Relaxed structures from a DFT study of gaseous NiCpF; name: (cyclopentadienyl)fluoronickel

They can include metastable forms and fragments. An ion may have rearranged or come apart. Learned potentials proposed many of the starting structures.

The neutral form of NiCpF (5 C, 1 F, 5 H and 1 Ni atoms, triplet), relaxed in ωB97X-D3(BJ):
12
pbc="F F F"
Ni 1.111 0.416 0.581
C 0.214 -0.285 -1.24
C -0.451 0.894 -0.813
C -1.022 0.638 0.462
C -0.709 -0.699 0.822
C 0.055 -1.269 -0.23
H 0.772 -0.401 -2.157
H -0.488 1.831 -1.348
H -1.57 1.346 1.066
H -0.976 -1.186 1.748
H 0.469 -2.267 -0.245
F 2.595 0.981 1.353

The cation of NiCpF (5 C, 1 F, 5 H and 1 Ni atoms, charge +1, doublet), relaxed in ωB97X-D3(BJ):
12
pbc="F F F"
Ni 0.066 -1.294 0.243
C 0.049 0.195 -1.315
C -1.071 0.288 -0.491
C -0.602 0.576 0.891
C 0.786 0.642 0.866
C 1.204 0.371 -0.484
H 0.056 -0.037 -2.371
H -2.105 0.149 -0.776
H -1.247 0.676 1.754
H 1.441 0.803 1.711
H 2.232 0.286 -0.815
F -0.808 -2.655 0.786

The anion of NiCpF (5 C, 1 F, 5 H and 1 Ni atoms, charge -1, doublet), relaxed in ωB97X-D3(BJ):
12
pbc="F F F"
Ni -1.325 0.436 -0.775
C -0.539 -0.986 0.457
C 0.409 -1.027 -0.609
C 1.301 0.066 -0.445
C 0.891 0.808 0.667
C -0.265 0.191 1.217
H -1.264 -1.753 0.701
H 0.489 -1.808 -1.354
H 2.115 0.319 -1.114
H 1.33 1.737 1.01
H -0.788 0.502 2.111
F -2.354 1.515 -1.864
